Relaxed structures: CsLiMgS2

In CsLiMgS2, a fraction x of the Mg atoms was replaced by Zn. Every composition used one cell of 10 atoms with 2 of these sites, and the atoms and the lattice relaxed.

CsLiMgS2 (I-4m2), relaxed in PBE0 (our DFT code):
{"group": "I-4m2", "cell": {"a": 4.191, "c": 14.183}, "sites": [["Cs", "2a", 0, 0, 0], ["Li", "2c", 0, 0.5, 0.25], ["Mg", "2d", 0, 0.5, 0.75], ["S", "4e", 0, 0, 0.3408]]}

CsLiMgS2 (I-4m2), relaxed in PBEsol+D3(BJ) (SIESTA):
{"group": "I-4m2", "cell": {"a": 4.119, "c": 13.491}, "sites": [["Cs", "2a", 0, 0, 0], ["Li", "2c", 0, 0.5, 0.25], ["Mg", "2d", 0, 0.5, 0.75], ["S", "4e", 0, 0, 0.3486]]}

Cs2Li2MgZnS4 (C222), relaxed in PBEsol (our DFT code):
{"group": "C222", "cell": {"a": 5.774, "b": 13.88, "c": 5.775}, "sites": [["Cs", "4k", 0.25, 0.25, 0.7531], ["Li", "2a", 0, 0, 0], ["Li", "2c", 0, 0.5, 0.5], ["Mg", "2d", 0, 0, 0.5], ["S", "8l", 0.2439, 0.4063, 0.2439], ["Zn", "2b", 0, 0.5, 0]]}

Cs2Li2MgZnS4 (C222), relaxed in r2SCAN (our DFT code):
{"group": "C222", "cell": {"a": 5.827, "b": 14.148, "c": 5.828}, "sites": [["Cs", "4k", 0.25, 0.25, 0.7469], ["Li", "2a", 0, 0, 0], ["Li", "2c", 0, 0.5, 0.5], ["Mg", "2b", 0, 0.5, 0], ["S", "8l", 0.2447, 0.0912, 0.2552], ["Zn", "2d", 0, 0, 0.5]]}

Cs2Li2MgZnS4 (C222), relaxed in PBE0 (our DFT code):
{"group": "C222", "cell": {"a": 5.835, "b": 14.169, "c": 5.836}, "sites": [["Cs", "4k", 0.25, 0.25, 0.7532], ["Li", "2a", 0, 0, 0], ["Li", "2c", 0, 0.5, 0.5], ["Mg", "2d", 0, 0, 0.5], ["S", "8l", 0.2453, 0.409, 0.2453], ["Zn", "2b", 0, 0.5, 0]]}

Cs2Li2MgZnS4 (C222), relaxed in PBEsol+D3(BJ) (SIESTA):
{"group": "C222", "cell": {"a": 5.711, "b": 13.471, "c": 5.712}, "sites": [["Cs", "4k", 0.25, 0.25, 0.7514], ["Li", "2a", 0, 0, 0], ["Li", "2c", 0, 0.5, 0.5], ["Mg", "2d", 0, 0, 0.5], ["S", "8l", 0.2445, 0.4013, 0.2444], ["Zn", "2b", 0, 0.5, 0]]}

CsLiZnS2 (I-4m2), relaxed in HSE06 (our DFT code):
{"group": "I-4m2", "cell": {"a": 4.06, "c": 14.194}, "sites": [["Cs", "2a", 0, 0, 0], ["Li", "2c", 0, 0.5, 0.25], ["S", "4e", 0, 0, 0.3412], ["Zn", "2d", 0, 0.5, 0.75]]}

CsLiZnS2 (I-4m2), relaxed in PBE0 (our DFT code):
{"group": "I-4m2", "cell": {"a": 4.056, "c": 14.173}, "sites": [["Cs", "2a", 0, 0, 0], ["Li", "2c", 0, 0.5, 0.25], ["S", "4e", 0, 0, 0.3413], ["Zn", "2d", 0, 0.5, 0.75]]}

CsLiZnS2 (I-4m2), relaxed in PBEsol+D3(BJ) (SIESTA):
{"group": "I-4m2", "cell": {"a": 3.952, "c": 13.48}, "sites": [["Cs", "2a", 0, 0, 0], ["Li", "2c", 0, 0.5, 0.25], ["S", "4e", 0, 0, 0.3488], ["Zn", "2d", 0, 0.5, 0.75]]}
